Relaxed point defects in Y2O2Se (P-3m1)

Each is one defect in a periodic cell, named by the atoms that it adds and removes. Nearby atoms may have rearranged, and its site needn't be the most stable one. Unless it was free, the lattice is the bulk crystal's, which may come from another functional.

Y in place of one O atom (O19Se10Y21, charge +2, atomic moments summing to 0.7 μB), loosely relaxed in r2SCAN:
50
Lattice="-5.7488 -3.3191 -6.8038 -5.7488 -3.3191 6.8038 -7.6651 6.6381 0" pbc="T T T"
Se -5.768 -3.31 -6.788
Y -11.506 2.191 -4.904
Y -9.604 -1.057 -4.841
Y -5.762 -1.109 -4.835
O -7.685 -2.237 -4.276
O -13.412 1.083 -4.281
O -9.574 1.105 -4.314
O -11.48 4.418 -4.288
O -9.66 -1.121 -2.585
O -15.36 2.128 -2.572
O -11.471 2.112 -2.631
O -7.741 2.317 -2.62
O -13.412 -1.109 -2.542
Y -7.94 -2.38 -2.124
Y -9.579 1.075 -2.059
Y -5.821 1.463 -2.142
Y -11.196 4.198 -2.134
Y -13.406 1.066 -2.03
Y -11.544 -2.18 -1.911
Y -17.236 1.045 -1.918
Y -5.743 -1.105 -0.741
Se -13.421 -3.328 0.011
Se -9.596 -3.324 0.024
Se -15.328 0.017 -0.01
Se -11.486 0.019 -0.012
Se -7.847 0.113 0.009
Se -3.651 0.094 0.026
Se -13.397 3.105 -0.007
Se -9.551 3.293 -0.001
Se -5.757 3.327 -0.002
Y -13.444 -1.061 1.9
Y -7.657 -4.406 1.966
Y -9.582 -1.096 1.975
Y -11.458 2.195 2.008
Y -7.657 2.214 2.004
Y -9.547 5.466 1.975
Y -5.721 -1.094 2.257
O -11.514 -2.186 2.513
O -7.63 -2.174 2.549
O -13.402 1.154 2.521
O -3.854 -2.222 2.571
O -9.565 1.113 2.557
O -5.76 1.083 2.568
O -7.613 -4.387 4.223
O -9.553 -1.063 4.232
O -11.474 2.199 4.272
O -5.734 -1.104 4.375
Y -7.67 -2.192 4.814
Y -9.557 1.13 4.839
Y -13.401 1.17 4.811

Y in place of one O atom (O19Se10Y21, charge +4, atomic moments summing to 0.8 μB), loosely relaxed in r2SCAN:
50
Lattice="-5.7488 -3.3191 -6.8038 -5.7488 -3.3191 6.8038 -7.6651 6.6381 0" pbc="T T T"
Y -9.603 -1.08 -4.786
Y -11.535 2.281 -4.673
O -9.546 1.083 -4.213
O -13.373 1.159 -4.171
O -7.666 -2.242 -4.141
O -4.502 -2.237 -3.751
O -6.067 0.475 -3.703
O -7.682 2.421 -2.567
O -9.724 -1.156 -2.535
O -13.371 -1.049 -2.506
O -15.393 2.039 -2.514
O -11.343 2.088 -2.438
Y -5.679 -1.103 -2.289
Y -11.588 -2.239 -1.955
Y -17.303 1.028 -1.989
Y -9.484 0.992 -1.969
Y -8.18 -2.549 -1.901
Y -13.378 1.113 -1.907
Y -5.767 1.733 -1.77
Y -10.953 4.112 -1.74
Se -5.71 -3.195 -0.19
Se -7.505 -0.066 -0.189
Se -3.901 -0.032 -0.214
Se -13.549 -3.289 -0.05
Se -7.722 6.55 -0.054
Se -11.465 -0.091 0.115
Se -15.384 0.068 0.13
Se -9.322 3.231 0.092
Se -5.702 3.584 0.114
Se -9.683 -3.36 0.192
Y -11.725 -4.54 1.548
Y -7.51 -4.309 1.897
Y -9.414 -0.982 1.921
Y -11.403 2.216 1.918
Y -13.477 -1.092 2.004
Y -5.676 -1.075 1.987
Y -7.553 2.275 2.035
Y -9.549 5.475 2.042
O -3.832 -2.211 2.488
O -7.601 -2.145 2.49
O -5.736 1.087 2.521
O -13.343 1.221 2.455
O -9.444 1.171 2.496
O -15.29 2.188 4.132
O -9.613 -0.97 4.153
O -11.42 2.221 4.198
O -5.749 -1.118 4.271
Y -7.703 -2.195 4.747
Y -13.344 1.242 4.723
Y -9.519 1.236 4.785

Y in place of one O atom (O19Se10Y21, charge -2, atomic moments summing to 0.7 μB), loosely relaxed in r2SCAN:
50
Lattice="-5.7488 -3.3191 -6.8038 -5.7488 -3.3191 6.8038 -7.6651 6.6381 0" pbc="T T T"
Se -5.767 -3.306 -6.768
Y -11.486 2.189 -4.872
Y -9.591 -1.101 -4.809
Y -5.763 -1.118 -4.589
O -7.738 -2.273 -4.336
O -13.371 1.084 -4.282
O -9.551 1.111 -4.326
O -11.344 4.337 -4.33
O -9.735 -1.054 -2.57
O -15.328 2.005 -2.563
O -11.377 2.106 -2.606
O -7.711 2.358 -2.599
O -13.397 -1.082 -2.534
Y -5.778 1.386 -2.165
Y -11.265 4.263 -2.155
Y -8.012 -2.44 -2.144
Y -9.622 -5.513 -1.954
Y -11.514 -2.249 -1.95
Y -9.478 1.053 -2.046
Y -13.354 1.157 -2.022
Y -5.78 -1.119 -1.112
Se -13.419 -3.334 0.018
Se -15.319 0.034 -0.024
Se -11.473 0.025 -0.022
Se -9.554 3.309 0.012
Se -5.733 3.318 0.003
Se -9.647 -3.35 0.081
Se -3.755 0.03 0.118
Se -7.777 0.08 0.093
Se -13.397 3.182 0.07
Y -13.437 -1.067 1.913
Y -7.65 -4.393 1.973
Y -9.569 -1.091 1.976
Y -11.472 2.203 2.004
Y -7.659 2.23 2.011
Y -9.568 5.491 2.005
Y -5.728 -1.093 2.156
O -7.661 -2.192 2.536
O -11.515 -2.034 2.467
O -13.378 1.141 2.522
O -5.81 1.098 2.56
O -9.57 1.157 2.561
O -11.541 4.368 2.563
O -9.542 -0.972 4.233
O -15.215 2.217 4.232
O -5.863 -1.171 4.331
O -11.477 2.212 4.28
Y -7.785 -2.255 4.822
Y -13.378 1.169 4.83
Y -9.539 1.177 4.845

Y in place of one O atom (O19Se10Y21, charge -4, atomic moments summing to 0.7 μB), loosely relaxed in r2SCAN:
50
Lattice="-5.7488 -3.3191 -6.8038 -5.7488 -3.3191 6.8038 -7.6651 6.6381 0" pbc="T T T"
Se -5.755 -3.323 -6.764
Y -11.49 2.185 -4.862
Y -9.601 -1.155 -4.782
Y -5.742 -1.089 -4.571
O -7.683 -2.232 -4.356
O -13.377 1.097 -4.275
O -9.57 1.094 -4.328
O -11.303 4.319 -4.331
O -9.76 -1.028 -2.557
O -11.39 2.103 -2.596
O -7.818 2.344 -2.598
O -13.418 -1.083 -2.528
O -15.287 1.989 -2.547
Y -8.06 -2.457 -2.184
Y -5.772 1.522 -2.176
Y -11.246 4.269 -2.156
Y -9.622 -5.442 -1.975
Y -11.497 -2.295 -1.975
Y -9.5 1.048 -2.033
Y -13.352 1.142 -2.012
Y -5.813 -1.088 -1.16
Se -13.44 -3.328 0.015
Se -15.317 0.025 -0.019
Se -11.481 0.004 -0.007
Se -9.558 3.329 0.024
Se -5.731 3.327 0.041
Se -9.64 -3.34 0.087
Se -3.765 0.025 0.111
Se -7.793 0.088 0.103
Se -13.375 3.204 0.065
Y -13.442 -1.084 1.935
Y -7.641 -4.386 1.966
Y -9.56 -1.104 2.001
Y -1.95 -1.115 2.031
Y -11.476 2.165 2.015
Y -7.683 2.249 2.022
Y -5.659 -1.07 2.168
O -11.519 -2.072 2.437
O -7.631 -2.205 2.516
O -13.385 1.144 2.504
O -5.871 1.122 2.543
O -11.534 4.312 2.532
O -9.557 1.158 2.558
O -9.436 -0.995 4.238
O -15.183 2.186 4.229
O -5.907 -1.205 4.344
O -11.473 2.299 4.285
Y -7.77 -2.296 4.821
Y -13.305 1.14 4.807
Y -9.595 1.151 4.827

Y in place of one Se atom (O20Se9Y21, charge +1, atomic moments summing to 1.7 μB), relaxed in r2SCAN:
50
Lattice="-5.7488 -3.3191 -6.8038 -5.7488 -3.3191 6.8038 -7.6651 6.6381 0" pbc="T T T"
Y -9.596 -1.126 -4.809
Y -5.851 -1.083 -4.728
Y -11.421 2.019 -4.491
O -11.591 4.287 -4.367
O -7.722 -2.174 -4.231
O -13.391 1.038 -4.182
O -9.497 1.03 -4.15
O -7.579 -4.367 -2.638
O -9.618 -1.163 -2.5
O -13.465 -1.137 -2.529
O -5.773 -1.097 -2.504
O -7.651 2.209 -2.522
Y -9.528 -5.317 -2.405
O -11.477 2.171 -2.36
Y -11.556 -2.211 -2.008
Y -7.689 -2.211 -1.97
Y -3.886 -2.218 -1.951
Y -13.44 1.073 -1.927
Y -9.53 1.055 -1.872
Y -5.734 1.143 -1.949
Se -9.691 -3.539 -0.043
Se -13.425 -3.358 0.002
Se -5.811 -3.337 -0.009
Se -15.242 -0.045 0.04
Se -11.498 -0.039 0.03
Se -7.691 -0.009 0.015
Se -3.83 0.039 -0.034
Y -17.984 0.051 -0.028
Se -9.575 3.354 -0.008
Se -5.848 3.518 0.012
Y -1.769 -1.018 1.85
Y -5.804 -1.071 1.866
Y -11.528 2.225 1.934
Y -7.711 -4.443 1.955
Y -13.382 -1.138 2.015
Y -9.604 -1.107 2.013
Y -7.717 2.211 1.997
O -3.827 -2.158 2.3
O -7.71 -2.241 2.504
O -13.426 1.113 2.522
O -5.789 1.166 2.499
O -11.483 -2.21 2.589
O -9.657 1.124 2.563
O -5.782 -1.044 4.113
O -7.787 -4.478 4.184
O -9.59 -1.08 4.265
O -11.557 2.374 4.333
Y -13.526 1.108 4.732
Y -7.633 -2.245 4.792
Y -9.614 1.11 4.824

Y in place of one Se atom (O20Se9Y21, charge +3, atomic moments summing to 1.5 μB), relaxed in r2SCAN:
50
Lattice="-5.7488 -3.3191 -6.8038 -5.7488 -3.3191 6.8038 -7.6651 6.6381 0" pbc="T T T"
Y -9.575 -1.17 -4.816
Y -5.825 -0.993 -4.712
Y -11.366 1.958 -4.482
O -11.688 4.211 -4.48
O -7.634 -2.202 -4.286
O -9.457 0.984 -4.151
O -13.372 1.077 -4.22
O -15.209 2.277 -2.652
O -9.591 -1.217 -2.516
O -13.465 -1.127 -2.532
O -5.741 -1.072 -2.506
O -7.652 2.195 -2.526
Y -9.5 -5.23 -2.418
O -11.447 2.159 -2.367
Y -11.556 -2.228 -2.004
Y -7.649 -2.202 -1.986
Y -3.89 -2.235 -1.937
Y -9.518 1.011 -1.87
Y -13.413 1.08 -1.94
Y -5.737 1.154 -1.923
Se -9.694 -3.547 -0.039
Se -13.411 -3.389 -0.011
Se -5.819 -3.333 -0.009
Se -11.501 -0.043 0.016
Se -7.686 -0.004 0.026
Se -3.805 0.02 -0.042
Y -17.899 0.084 -0.048
Se -9.565 3.356 -0.016
Se -5.843 3.507 0.01
Se -15.217 -0.05 0.059
Y -7.707 -4.437 1.946
Y -5.823 -1.082 1.871
Y -11.559 2.239 1.873
Y -9.471 5.573 1.87
Y -13.37 -1.146 2.011
Y -9.626 -1.057 1.992
Y -7.718 2.213 2.003
O -3.791 -2.148 2.297
O -7.755 -2.234 2.486
O -13.406 1.111 2.532
O -5.792 1.124 2.515
O -11.473 -2.181 2.603
O -9.736 1.195 2.613
O -7.776 -4.474 4.189
O -5.808 -1.138 4.162
O -9.594 -1.042 4.257
O -11.784 2.533 4.576
Y -7.754 -2.204 4.727
Y -13.54 1.023 4.727
Y -9.61 1.13 4.857

Y in place of one Se atom (O20Se9Y21, charge +5), loosely relaxed in r2SCAN:
50
Lattice="-5.7488 -3.3191 -6.8038 -5.7488 -3.3191 6.8038 -7.6651 6.6381 0" pbc="T T T"
O -12.277 3.928 -5.309
Y -9.418 -1.174 -4.882
Y -11.239 2.056 -4.781
Y -5.684 -0.885 -4.728
O -7.435 -2.449 -4.361
O -13.467 1.299 -4.378
O -9.389 0.993 -4.3
O -9.385 -1.17 -2.628
O -13.278 -1.035 -2.609
O -7.628 2.189 -2.611
O -11.365 2.259 -2.594
O -5.597 -1.054 -2.547
O -15.399 2.17 -2.299
Y -11.364 -2.138 -2.071
Y -7.547 -2.202 -1.972
Y -9.445 1.037 -2.021
Y -13.326 1.13 -1.975
Y -5.647 1.213 -1.969
Y -11.494 4.399 -1.862
Y -9.766 -5.424 -1.658
Se -5.789 3.581 -0.206
Se -15.26 -0.058 -0.051
Se -11.392 -0.011 -0.098
Se -13.188 -3.505 -0.032
Se -7.55 0.076 -0.006
Se -13.32 3.368 -0.038
Se -9.467 3.473 0.025
Se -9.537 -3.209 0.055
Se -3.544 -0.08 0.052
Y -8.188 6.268 0.632
Y -11.433 2.128 1.719
Y -15.18 2.272 1.719
Y -13.3 -1.121 1.913
Y -7.591 2.264 1.941
Y -9.5 -1.017 1.968
Y -5.718 -1.05 1.951
O -7.549 -2.21 2.415
O -5.642 1.208 2.434
O -13.255 1.143 2.463
Y -9.934 5.21 2.47
O -11.396 -2.056 2.585
O -9.615 1.232 2.658
O -11.624 4.015 2.907
O -15.572 2 3.879
O -9.419 -1.103 4.245
O -5.711 -0.965 4.188
Y -7.552 -2.296 4.579
Y -13.614 1.02 4.599
Y -9.26 1.016 4.889
O -13.398 3.123 5.43

Y in place of one Se atom (O20Se9Y21, charge -1, atomic moments summing to 1.7 μB), loosely relaxed in r2SCAN:
50
Lattice="-5.7488 -3.3191 -6.8038 -5.7488 -3.3191 6.8038 -7.6651 6.6381 0" pbc="T T T"
Y -9.601 -1.155 -4.773
Y -5.805 -1.161 -4.837
Y -11.185 2.356 -4.41
O -13.337 1.19 -4.32
O -7.721 -2.188 -4.191
O -3.916 -2.104 -4.218
O -9.519 0.935 -4.214
O -7.545 2.047 -2.587
O -7.672 -4.399 -2.508
O -13.463 -1.075 -2.534
O -9.612 -1.132 -2.487
O -5.779 -1.136 -2.519
O -11.59 2.162 -2.304
Y -9.659 -5.456 -2.055
Y -11.525 -2.173 -1.96
Y -5.681 1.041 -2.031
Y -11.453 4.444 -1.953
Y -7.684 -2.184 -1.925
Y -13.475 1.107 -1.95
Y -9.527 1.147 -1.941
Se -13.451 -3.309 -0.016
Se -9.624 -3.345 -0.007
Se -5.764 -3.299 0.014
Se -15.54 -0.036 0
Se -11.508 0.013 0.014
Se -7.678 0.038 0.022
Se -3.782 -0.007 0.015
Se -5.689 3.174 -0.016
Se -9.462 3.47 0.018
Y -7.026 5.521 0.007
Y -13.452 -1.158 1.949
Y -7.725 -4.441 1.964
Y -9.59 -1.113 1.974
Y -5.791 -1.077 1.952
Y -11.488 2.253 1.977
Y -7.664 2.255 2.011
Y -1.945 -1.029 2.076
O -13.35 1.139 2.322
O -11.462 -2.246 2.505
O -7.664 -2.175 2.516
O -3.878 -2.19 2.531
O -9.602 1.14 2.545
O -5.793 1.138 2.565
O -7.706 -4.294 4.223
O -9.572 -1.092 4.229
O -5.767 -1.019 4.214
O -11.623 2.185 4.329
Y -13.693 0.889 4.426
Y -7.606 -2.184 4.824
Y -9.636 1.094 4.802

Y in place of one Se atom (O20Se9Y21, charge -3, atomic moments summing to 1.6 μB), loosely relaxed in r2SCAN:
50
Lattice="-5.7488 -3.3191 -6.8038 -5.7488 -3.3191 6.8038 -7.6651 6.6381 0" pbc="T T T"
Y -5.748 -1.102 -4.86
Y -9.583 -1.197 -4.774
Y -11.361 2.201 -4.528
O -3.94 -2.211 -4.276
O -7.598 -2.113 -4.28
O -9.546 0.969 -4.249
O -13.392 1.056 -4.192
O -15.143 2.28 -2.551
O -13.439 -1.127 -2.511
O -5.752 -1.093 -2.54
O -9.591 -0.975 -2.496
O -7.558 2.04 -2.544
O -11.612 2.136 -2.376
Y -9.617 -4.98 -2.2
Y -8.123 4.191 -2.2
Y -7.73 -2.178 -2.019
Y -11.455 -2.147 -2.024
Y -5.691 1.07 -1.995
Y -11.547 4.383 -1.983
Y -13.456 1.058 -1.923
Y -9.561 1.179 -1.949
Se -13.417 -3.312 0.007
Se -5.79 -3.296 0.035
Se -9.585 -3.243 0.024
Se -15.402 0.009 0.029
Se -7.658 0.027 0.014
Se -3.796 -0.001 0.01
Se -5.786 3.354 0.022
Se -11.512 0.007 0.056
Se -9.64 3.365 0.059
Y -7.728 -4.457 1.987
Y -13.47 -1.137 2.013
Y -9.562 -1.11 1.993
Y -5.724 -1.03 1.957
Y -1.851 -1.005 1.994
Y -7.699 2.253 2.001
Y -11.516 2.211 2.083
O -11.461 -2.209 2.534
O -7.665 -2.215 2.518
O -13.418 1.135 2.463
O -9.557 1.087 2.547
O -5.828 1.235 2.503
O -11.515 4.384 2.491
O -7.853 -4.352 4.231
O -5.926 -0.946 4.183
O -9.569 -1.12 4.259
O -11.436 2.057 4.306
Y -7.606 -2.225 4.818
Y -9.55 1.048 4.812
Y -12.356 2.712 6.255

Y in place of one Se atom (O20Se9Y21, charge +2, atomic moments summing to 1 μB), relaxed in r2SCAN:
50
Lattice="-5.7488 -3.3191 -6.8038 -5.7488 -3.3191 6.8038 -7.6651 6.6381 0" pbc="T T T"
Y -9.587 -1.148 -4.808
Y -5.851 -1.043 -4.711
Y -11.377 1.985 -4.485
O -11.643 4.246 -4.429
O -7.694 -2.184 -4.238
O -13.373 1.069 -4.2
O -9.469 1.005 -4.145
O -15.227 2.271 -2.638
O -9.613 -1.184 -2.5
O -13.465 -1.127 -2.531
O -5.76 -1.088 -2.496
O -7.65 2.211 -2.524
Y -9.505 -5.292 -2.409
O -11.46 2.164 -2.361
Y -11.558 -2.225 -2.006
Y -7.677 -2.207 -1.965
Y -3.889 -2.228 -1.942
Y -9.522 1.039 -1.864
Y -13.425 1.075 -1.928
Y -5.733 1.15 -1.937
Se -9.702 -3.547 -0.044
Se -13.419 -3.381 -0.007
Se -5.81 -3.339 -0.003
Se -15.244 -0.05 0.045
Se -11.5 -0.04 0.025
Se -7.687 -0.003 0.021
Se -3.809 0.034 -0.04
Y -17.968 0.079 -0.014
Se -9.568 3.364 -0.007
Se -5.851 3.516 0.01
Y -7.715 -4.446 1.939
Y -5.808 -1.075 1.866
Y -1.785 -1.031 1.87
Y -11.538 2.231 1.921
Y -13.376 -1.14 2.01
Y -9.614 -1.085 2.001
Y -7.718 2.217 1.999
O -3.802 -2.138 2.303
O -7.729 -2.24 2.488
O -13.421 1.111 2.521
O -5.792 1.146 2.507
O -11.481 -2.194 2.597
O -9.685 1.152 2.58
O -5.787 -1.097 4.129
O -7.795 -4.481 4.169
O -9.59 -1.062 4.259
O -11.631 2.427 4.4
Y -7.692 -2.23 4.748
Y -13.536 1.074 4.722
Y -9.618 1.126 4.834

Y in place of one Se atom (O20Se9Y21, charge +4, atomic moments summing to 0.5 μB), relaxed in r2SCAN:
50
Lattice="-5.7488 -3.3191 -6.8038 -5.7488 -3.3191 6.8038 -7.6651 6.6381 0" pbc="T T T"
O -12.288 3.916 -5.269
Y -9.435 -1.164 -4.865
Y -5.707 -0.889 -4.751
Y -11.23 2.051 -4.766
O -7.454 -2.447 -4.356
O -13.465 1.304 -4.365
O -9.379 0.999 -4.267
O -9.394 -1.169 -2.606
O -5.588 -1.07 -2.566
O -13.292 -1.017 -2.61
O -7.6 2.202 -2.603
O -11.352 2.257 -2.583
O -15.401 2.148 -2.313
Y -11.392 -2.153 -2.047
Y -7.547 -2.214 -1.969
Y -13.324 1.134 -1.97
Y -9.427 1.054 -1.998
Y -5.644 1.203 -1.983
Y -11.465 4.399 -1.856
Y -9.76 -5.502 -1.718
Se -11.388 0.012 -0.082
Se -5.755 3.516 -0.101
Se -13.243 -3.47 -0.028
Se -9.537 -3.255 0.04
Se -15.272 -0.06 -0.024
Se -3.545 -0.064 0.044
Se -7.53 0.051 -0.031
Se -13.305 3.35 -0.035
Se -9.453 3.494 0.032
Y -8.177 6.254 0.636
Y -15.171 2.269 1.726
Y -11.421 2.121 1.82
Y -13.302 -1.122 1.909
Y -9.489 -1.029 1.939
Y -7.573 2.256 1.931
Y -5.72 -1.06 1.957
O -7.561 -2.204 2.419
O -13.295 1.127 2.432
O -5.639 1.183 2.459
Y -9.928 5.245 2.451
O -11.391 -2.069 2.567
O -9.52 1.195 2.559
O -11.678 4.134 2.807
O -15.561 2.018 3.882
O -9.45 -1.094 4.224
O -5.735 -0.971 4.203
Y -7.569 -2.269 4.593
Y -13.501 1.049 4.597
Y -9.352 1.055 4.818
O -13.44 3.156 5.451

Y in place of one Se atom (O20Se9Y21, charge -2, atomic moments summing to 2.3 μB), loosely relaxed in r2SCAN:
50
Lattice="-5.7488 -3.3191 -6.8038 -5.7488 -3.3191 6.8038 -7.6651 6.6381 0" pbc="T T T"
Y -5.792 -1.188 -4.872
Y -9.607 -1.143 -4.784
Y -11.205 2.392 -4.443
O -13.352 1.165 -4.328
O -7.731 -2.18 -4.208
O -3.897 -2.067 -4.198
O -9.531 0.948 -4.227
O -7.553 2.051 -2.582
O -7.662 -4.389 -2.521
O -13.458 -1.081 -2.538
O -9.617 -1.126 -2.496
O -5.787 -1.144 -2.531
O -11.604 2.164 -2.328
Y -9.655 -5.447 -2.013
Y -11.526 -2.168 -1.963
Y -5.688 1.036 -2.036
Y -13.483 1.107 -1.969
Y -9.541 1.161 -1.956
Y -11.456 4.441 -1.953
Y -7.683 -2.185 -1.945
Se -13.441 -3.307 -0.012
Se -9.603 -3.319 -0.007
Se -5.765 -3.299 0.014
Se -15.49 -0.033 0.004
Se -11.507 0.018 0.015
Se -7.687 0.024 0.02
Se -3.812 -0.018 0.015
Se -5.678 3.133 -0.024
Se -9.489 3.434 0.015
Y -7.012 5.524 0.002
Y -7.714 -4.438 1.968
Y -13.455 -1.144 1.961
Y -9.586 -1.118 1.988
Y -5.789 -1.083 1.969
Y -1.947 -1.027 2.034
Y -11.484 2.258 1.999
Y -7.665 2.255 1.998
O -13.342 1.148 2.346
O -11.461 -2.245 2.502
O -7.654 -2.174 2.53
O -3.888 -2.197 2.542
O -9.6 1.13 2.555
O -5.793 1.134 2.564
O -7.729 -4.296 4.208
O -9.563 -1.107 4.24
O -5.766 -1.01 4.23
O -11.601 2.181 4.346
Y -13.703 0.915 4.461
Y -9.636 1.085 4.819
Y -7.589 -2.213 4.862

One Se vacancy (O38Se18Y38, charge +2), relaxed in r2SCAN:
94
Lattice="9.5813 -3.3191 -6.8038 -1.9163 9.9572 -6.8038 11.4976 0 6.8038" pbc="T T T"
Y 9.664 5.478 -11.527
O 7.665 4.521 -11.091
O 7.668 2.238 -9.367
O 5.716 5.513 -9.312
O 9.616 5.507 -9.311
O 13.441 5.535 -9.339
Y 9.579 1.099 -8.78
Y 7.667 4.429 -8.767
Y 5.748 7.738 -8.764
Y 11.533 4.403 -8.74
Se 7.703 -0.075 -6.811
Se 11.45 -0.08 -6.806
Se 5.764 3.312 -6.809
Se 9.583 3.288 -6.804
Se 13.433 3.31 -6.796
Se 7.662 6.637 -6.809
Se 11.514 6.638 -6.802
Se 15.412 6.643 -6.8
Se 3.819 6.65 -6.79
Y 3.866 2.223 -4.867
Y 9.583 5.498 -4.863
Y 5.749 -1.111 -4.832
Y 13.392 -1.118 -4.837
Y 7.663 2.221 -4.822
Y 11.507 2.215 -4.818
Y 15.315 2.205 -4.818
Y 1.929 5.513 -4.811
Y 5.755 5.544 -4.821
Y 13.396 5.539 -4.813
Y 3.855 8.85 -4.811
Y 7.678 8.862 -4.839
Y 9.575 -1.02 -4.726
Y 17.164 5.486 -4.723
O 7.741 -2.26 -4.29
O 11.403 -2.272 -4.295
O 5.768 1.088 -4.269
O 13.405 1.088 -4.26
O 17.243 1.132 -4.269
O 3.846 4.432 -4.259
O 7.657 4.422 -4.262
O 11.506 4.417 -4.26
O 9.584 7.712 -4.294
O 9.582 1.129 -4.227
O 15.297 4.418 -4.223
O 1.949 7.726 -4.218
O 5.792 7.771 -4.235
O 13.394 7.764 -4.242
O 5.767 -1.126 -2.562
O 13.369 -1.133 -2.569
O 17.212 -1.087 -2.586
O 3.864 2.22 -2.581
O 9.579 5.509 -2.577
O 9.577 -1.074 -2.51
O 7.655 2.222 -2.544
O 11.503 2.217 -2.542
O 15.315 2.206 -2.545
O 1.918 5.506 -2.535
O 5.755 5.55 -2.543
O 13.393 5.55 -2.535
O 7.758 8.91 -2.509
O 11.42 8.898 -2.514
Y 1.997 1.152 -2.081
Y 9.585 7.658 -2.078
Y 11.483 -2.224 -1.964
Y 15.306 -2.212 -1.993
Y 5.765 1.099 -1.99
Y 13.406 1.094 -1.982
Y 17.232 1.125 -1.992
Y 3.846 4.433 -1.985
Y 7.654 4.423 -1.986
Y 11.498 4.418 -1.981
Y 13.412 7.75 -1.972
Y 5.769 7.756 -1.967
Y 9.578 1.14 -1.941
Y 15.295 4.415 -1.937
Se 3.749 -0.005 -0.004
Se 7.646 0 -0.001
Se 11.498 0.002 0.005
Se 15.341 -0.012 -0.014
Se 5.727 3.328 -0.007
Se 13.397 3.326 0.005
Se 9.578 3.351 0
Se 7.711 6.719 0.003
Se 11.457 6.712 0.007
Y 7.628 2.235 1.936
Y 13.412 -1.1 1.96
Y 11.493 2.209 1.963
Y 9.581 5.539 1.977
O 5.72 1.103 2.535
O 9.545 1.131 2.507
O 13.445 1.125 2.509
O 11.493 4.4 2.563
O 11.496 2.117 4.287
Y 9.497 1.16 4.723

One O vacancy (O37Se19Y38, charge +2), relaxed in r2SCAN:
94
Lattice="9.5813 -3.3191 -6.8038 -1.9163 9.9572 -6.8038 11.4976 0 6.8038" pbc="T T T"
Y 9.575 5.527 -11.595
O 7.664 4.453 -11.029
O 13.434 5.523 -9.353
O 7.661 2.223 -9.344
O 5.694 5.498 -9.334
O 9.639 5.482 -9.331
Y 9.57 1.103 -8.789
Y 7.661 4.418 -8.762
Y 11.538 4.372 -8.777
Y 5.521 7.62 -8.687
Se 7.664 6.711 -6.933
Se 7.64 0.011 -6.813
Se 11.517 0.005 -6.814
Se 5.75 3.315 -6.795
Se 9.579 3.291 -6.764
Se 13.419 3.299 -6.791
Se 3.761 6.604 -6.784
Se 11.567 6.595 -6.791
Se 15.375 6.653 -6.764
Y 9.581 -1.107 -5.054
Y 5.745 -1.094 -4.797
Y 13.418 -1.102 -4.808
Y 3.824 2.209 -4.836
Y 7.65 2.214 -4.807
Y 11.506 2.205 -4.802
Y 15.33 2.205 -4.831
Y 1.894 5.515 -4.817
Y 5.731 5.531 -4.834
Y 9.589 5.528 -4.831
Y 13.436 5.523 -4.816
Y 17.256 5.534 -4.791
Y 3.828 8.842 -4.823
Y 7.66 8.85 -4.836
O 17.249 1.105 -4.259
O 3.831 4.421 -4.262
O 11.499 4.435 -4.26
O 7.655 4.465 -4.285
O 1.929 7.733 -4.25
O 13.399 7.749 -4.259
O 5.758 7.751 -4.29
O 9.568 7.751 -4.297
O 5.759 1.102 -4.24
O 13.394 1.087 -4.24
O 15.335 4.41 -4.25
O 7.817 -2.117 -4.09
O 11.342 -2.129 -4.094
O 9.574 0.927 -4.1
O 13.488 -1.153 -2.55
O 17.274 -1.106 -2.563
O 3.817 2.198 -2.561
O 15.317 2.188 -2.552
O 7.652 2.296 -2.551
O 5.73 5.553 -2.562
O 9.576 5.552 -2.564
O 7.659 8.857 -2.565
O 11.473 8.856 -2.564
O 5.679 -1.125 -2.532
O 11.497 2.276 -2.545
O 1.908 5.505 -2.547
O 13.416 5.54 -2.546
Y 15.4 -2.225 -1.986
Y 1.905 1.104 -2.003
Y 5.733 1.119 -1.975
Y 13.415 1.096 -1.977
Y 17.241 1.109 -1.987
Y 3.832 4.416 -1.992
Y 15.298 4.376 -1.975
Y 7.637 4.492 -1.991
Y 11.509 4.478 -1.983
Y 5.752 7.749 -1.982
Y 9.567 7.749 -2
Y 13.353 7.746 -1.979
Y 11.724 -2.348 -1.889
Y 9.573 1.364 -1.896
Se 7.72 -0.03 -0.135
Se 11.43 -0.04 -0.139
Se 3.805 0.013 0.037
Se 15.335 -0.01 0.003
Se 5.744 3.313 0.003
Se 13.391 3.302 0.002
Se 9.573 3.398 0.012
Se 7.662 6.664 0.011
Se 11.479 6.661 0.02
Se 9.582 9.933 -0.011
Y 13.416 -1.113 1.965
Y 7.67 2.224 1.967
Y 11.491 2.219 1.971
Y 9.574 5.554 1.995
O 5.787 1.091 2.522
O 9.584 1.096 2.507
O 13.385 1.092 2.517
O 11.477 4.417 2.549
O 11.491 2.21 4.247
Y 9.589 1.103 4.802
